Relaxed crystal structures

Y12Pd6Al (Im-3), relaxed in r2SCAN:
{"group": "Im-3", "cell": {"a": 9.947}, "sites": [["Y", "24g", 0, 0.182, 0.2973], ["Pd", "12e", 0.1368, 0, 0.5], ["Al", "2a", 0, 0, 0]]}

Pd6GaAl (P4/mmm), relaxed in r2SCAN:
{"group": "P4/mmm", "cell": {"a": 3.876, "c": 7.779}, "sites": [["Ga", "1a", 0, 0, 0], ["Pd", "1c", 0.5, 0.5, 0], ["Pd", "1d", 0.5, 0.5, 0.5], ["Pd", "4i", 0, 0.5, 0.252], ["Al", "1b", 0, 0, 0.5]]}

VPd6Al (P4/mmm), relaxed in PBEsol:
{"group": "P4/mmm", "cell": {"a": 3.838, "c": 7.674}, "sites": [["V", "1a", 0, 0, 0], ["Pd", "1c", 0.5, 0.5, 0], ["Pd", "1d", 0.5, 0.5, 0.5], ["Pd", "4i", 0, 0.5, 0.2447], ["Al", "1b", 0, 0, 0.5]]}

ScPd4Al3 (R-3m), relaxed in r2SCAN:
{"group": "R-3m", "cell": {"a": 4.396, "c": 21.636}, "sites": [["Sc", "3a", 0, 0, 0], ["Pd", "6c", 0, 0, 0.1281], ["Pd", "6c", 0, 0, 0.3804], ["Al", "3b", 0, 0, 0.5], ["Al", "6c", 0, 0, 0.2489]]}

Pd5AlSb (P4/mmm), relaxed in r2SCAN:
{"group": "P4/mmm", "cell": {"a": 3.99, "c": 7.232}, "sites": [["Pd", "1a", 0, 0, 0], ["Pd", "4i", 0, 0.5, 0.2551], ["Al", "1c", 0.5, 0.5, 0], ["Sb", "1b", 0, 0, 0.5]]}

Pd5AlSb (Pnma), relaxed in r2SCAN:
{"group": "Pnma", "cell": {"a": 5.536, "b": 4.137, "c": 19.067}, "sites": [["Al", "4c", 0.3026, 0.25, 0.0414], ["Pd", "4c", 0.8352, 0.25, 0.0272], ["Pd", "4c", 0.0501, 0.75, 0.1151], ["Pd", "4c", 0.5378, 0.75, 0.0849], ["Sb", "4c", 0.818, 0.25, 0.17], ["Pd", "4c", 0.3309, 0.25, 0.1755], ["Pd", "4c", 0.6306, 0.75, 0.2372]]}

Mg2Pd5Al (Pbam), relaxed in r2SCAN:
{"group": "Pbam", "cell": {"a": 5.437, "b": 10.595, "c": 4.132}, "sites": [["Mg", "4g", 0.1671, 0.1401, 0], ["Pd", "2b", 0, 0, 0.5], ["Pd", "4g", 0.1791, 0.3944, 0], ["Pd", "4h", 0.0867, 0.7374, 0.5], ["Al", "2d", 0, 0.5, 0.5]]}

VPd6Al (Fm-3m), relaxed in r2SCAN:
{"group": "Fm-3m", "cell": {"a": 7.749}, "sites": [["V", "4a", 0, 0, 0], ["Al", "4b", 0.5, 0.5, 0.5], ["Pd", "24d", 0, 0.25, 0.25]]}
